Relaxed point defects in Ga2P4Mg5In4O24 (C2/m)

Each is one defect in a periodic cell, named by the atoms that it adds and removes. Nearby atoms may have rearranged, and its site needn't be the most stable one. Unless it was free, the lattice is the bulk crystal's, which may come from another functional.

Si in place of one Ga atom (Ga3In8Mg10O48P8Si, charge +1), loosely relaxed in r2SCAN+rVV10:
78
Lattice="4.138 -8.5961 -0.0663 8.1378 0 5.8087 -8.4142 0 6.0739" pbc="T T T"
Mg 4.17 -8.587 -0.003
O 4.301 -6.859 1.339
O 0.281 -4.202 1.445
P 1.113 -2.92 1.381
O 0.177 -1.679 1.402
In 2.141 -7.031 1.597
O 6.16 -5.669 2.572
O 2.027 -2.9 2.631
O 6.339 -8.592 2.672
Mg 4.071 -3.072 2.943
O 1.983 -8.594 3.007
Mg -0.079 -5.524 2.967
O 1.984 -5.69 3.241
O -2.151 -2.901 3.304
In 5.98 -7.023 4.196
In -2.302 -7.013 4.344
O 8.099 -6.987 4.327
In 1.846 -1.578 4.271
Ga 9.131 -8.592 4.351
O 3.713 -4.399 4.446
O 7.862 -4.183 4.363
P 7.033 -2.896 4.433
O 3.963 -1.603 4.398
O -0.188 -6.998 4.463
O 3.844 -6.915 4.474
P 2.885 -5.688 4.495
O -0.434 -4.208 4.508
O -0.292 -1.69 4.545
O -4.326 -1.604 4.525
Ga -3.297 -0.003 4.534
P -1.255 -2.915 4.56
O 10.255 -5.722 5.597
O 1.972 -5.754 5.738
O 6.121 -2.864 5.665
O 1.829 -0.006 5.745
Mg 8.126 -5.584 5.811
O -2.17 -2.85 5.802
O 10.32 -8.59 5.894
Mg -0.15 -5.611 5.924
Mg 3.994 -3.008 5.882
Mg -0.138 -0.009 5.925
O -2.184 -8.588 6.04
O 6.016 -5.713 6.005
Mg -4.293 -2.989 5.988
O -2.26 -5.696 6.148
O 1.877 -2.909 6.074
O -2.106 -0.004 6.086
O -6.396 -2.875 6.211
O 4.172 -6.916 7.242
P 5.109 -5.675 7.245
O 8.15 -6.997 7.278
O 4.273 -4.392 7.313
P 0.974 -2.964 7.314
O 0.022 -1.739 7.312
O 4.014 -1.597 7.347
Ga 2.993 0 7.349
Si -1.125 -8.593 7.394
O -0.204 -7.185 7.371
P -3.16 -5.634 7.392
O 0.163 -4.275 7.383
O -4.342 -1.407 7.435
In 2.034 -7.048 7.529
O -3.967 -4.324 7.458
In 6.149 -1.558 7.471
In -2.113 -1.551 7.596
O 6.004 -5.689 8.505
O 1.863 -2.936 8.577
Mg 3.927 -3.079 8.838
O 1.852 -0.003 8.842
Mg -0.202 -5.519 8.943
O -2.301 0 9.004
O 1.859 -5.73 9.173
O -2.282 -2.869 9.242
In 1.697 -1.586 10.211
P 2.756 -5.692 10.44
O 3.58 -4.402 10.369
O 3.715 -6.923 10.462
O -0.424 -1.664 10.524

Si in place of one Ga atom (Ga3In8Mg10O48P8Si, charge -1), loosely relaxed in r2SCAN+rVV10:
78
Lattice="4.138 -8.5961 -0.0663 8.1378 0 5.8087 -8.4142 0 6.0739" pbc="T T T"
O 4.27 -6.87 1.322
P 1.1 -2.88 1.388
O 0.148 -1.657 1.414
In 2.132 -7.039 1.543
O 0.261 -4.168 1.476
O 6.134 -5.683 2.564
O 2.012 -2.903 2.639
O 2.156 0 2.78
O 1.945 -8.589 2.977
Mg -0.064 -5.526 2.993
Mg 4.061 -3.145 2.962
O 2.002 -5.72 3.24
O -2.136 -2.893 3.305
In 5.981 -7.003 4.228
Ga 4.998 -0.006 4.165
In -2.317 -7.072 4.309
In 1.854 -1.598 4.298
O 8.043 -6.843 4.407
O 7.835 -4.196 4.372
P 6.993 -2.928 4.447
Ga 0.831 -8.589 4.489
O -0.172 -6.984 4.459
O 3.838 -6.985 4.481
P 2.891 -5.749 4.499
O 3.755 -4.491 4.464
O -0.426 -4.21 4.533
O 3.908 -1.79 4.46
O -4.316 -1.584 4.529
P -1.25 -2.917 4.568
O -0.284 -1.694 4.552
O -2.472 -8.586 5.647
O 10.228 -5.639 5.622
O 1.98 -5.788 5.74
O 6.095 -2.914 5.692
O 1.835 -0.01 5.743
O 10.239 -8.587 5.804
Mg 8.11 -5.526 5.847
O -2.164 -2.85 5.805
Mg 3.978 -3.077 5.912
Mg -0.18 -5.668 5.962
O 6.013 -5.664 6.039
Mg -4.322 -2.917 6.032
Mg -0.123 -0.023 5.952
O -2.259 -5.699 6.149
O 1.885 -2.977 6.089
O -2.1 -0.006 6.08
O -6.411 -2.85 6.229
Ga 7.189 -8.593 7.219
O 4.21 -6.899 7.232
O 8.159 -6.96 7.287
P 5.122 -5.655 7.28
P 0.984 -2.991 7.323
O 0.054 -1.761 7.277
O 4.027 -1.623 7.345
P -3.174 -5.662 7.373
O 4.256 -4.394 7.377
O -3.985 -4.348 7.44
O 0.147 -4.281 7.396
In 6.145 -1.543 7.435
O -0.105 -7.131 7.469
O -4.245 -1.474 7.532
In 2.106 -7.035 7.573
In -2.046 -1.563 7.625
Si -4.688 -0.006 8.296
O 6.011 -5.668 8.54
O 1.855 -2.934 8.593
O 1.896 -0.001 8.701
Mg 3.93 -3.024 8.869
Mg -0.218 -5.503 8.969
O -1.764 -0.001 8.975
O 1.826 -5.66 9.187
O -2.316 -2.91 9.255
In 1.672 -1.517 10.183
O 3.523 -4.294 10.389
O 3.68 -6.787 10.459
P 2.718 -5.595 10.455
O -0.476 -1.725 10.531
Mg 3.795 -8.572 11.711

Si in place of one Ga atom (Ga3In8Mg10O48P8Si, atomic moments summing to 0.7 μB), loosely relaxed in r2SCAN+rVV10:
78
Lattice="4.138 -8.5961 -0.0663 8.1378 0 5.8087 -8.4142 0 6.0739" pbc="T T T"
O 4.284 -6.863 1.323
P 1.112 -2.901 1.386
O 0.159 -1.678 1.405
O 0.281 -4.19 1.468
In 2.149 -7.033 1.578
O 6.149 -5.686 2.571
O 2.025 -2.894 2.642
O 6.253 -8.592 2.706
O 1.97 -8.589 3.001
Mg -0.069 -5.531 2.985
Mg 4.067 -3.122 2.953
O 2.001 -5.693 3.245
O -2.138 -2.904 3.307
In 5.971 -6.995 4.231
In -2.301 -7.068 4.339
In 1.838 -1.6 4.299
Ga 4.969 -0.003 4.31
O 8.077 -6.934 4.364
O 7.838 -4.206 4.375
P 7.006 -2.923 4.436
O 3.943 -1.676 4.427
Ga 0.84 -8.593 4.493
O -0.161 -6.985 4.466
O 3.835 -6.943 4.492
P 2.886 -5.709 4.506
O 3.74 -4.437 4.464
O -0.414 -4.202 4.521
O -4.301 -1.597 4.534
P -1.251 -2.919 4.566
O -0.296 -1.687 4.557
O 10.241 -5.684 5.604
O -2.401 -8.59 5.729
O 1.975 -5.756 5.747
O 6.105 -2.89 5.677
O 1.837 -0.005 5.737
O 10.269 -8.591 5.849
Mg 8.135 -5.559 5.834
O -2.165 -2.86 5.807
Mg -0.169 -5.63 5.943
Mg 4.002 -3.036 5.902
Mg -0.126 -0.013 5.941
O 6.026 -5.688 6.037
Mg -4.312 -2.963 6.009
O 1.895 -2.936 6.093
O -2.097 -0.004 6.107
O -2.251 -5.692 6.153
O -6.396 -2.874 6.227
Ga 7.172 -8.594 7.247
O 4.202 -6.913 7.245
O 8.169 -6.978 7.278
P 5.125 -5.665 7.278
P 0.99 -2.968 7.33
O 0.051 -1.735 7.297
O 4.035 -1.611 7.343
O -0.133 -7.133 7.444
P -3.162 -5.654 7.381
O 4.268 -4.397 7.353
O 0.154 -4.261 7.392
O -3.972 -4.341 7.451
O -4.273 -1.462 7.507
In 6.159 -1.549 7.464
In 2.097 -7.022 7.556
In -2.054 -1.584 7.611
Si -4.832 0 8.102
O 6.012 -5.681 8.538
O 1.862 -2.927 8.597
O 1.884 -0.004 8.74
Mg 3.932 -3.043 8.86
Mg -0.208 -5.499 8.956
O -2.116 -0.007 8.994
O 1.831 -5.678 9.174
O -2.309 -2.913 9.245
In 1.695 -1.528 10.215
O 3.678 -6.855 10.425
P 2.733 -5.64 10.439
O 3.551 -4.347 10.377
O -0.467 -1.706 10.493
Mg 3.835 -8.583 11.764
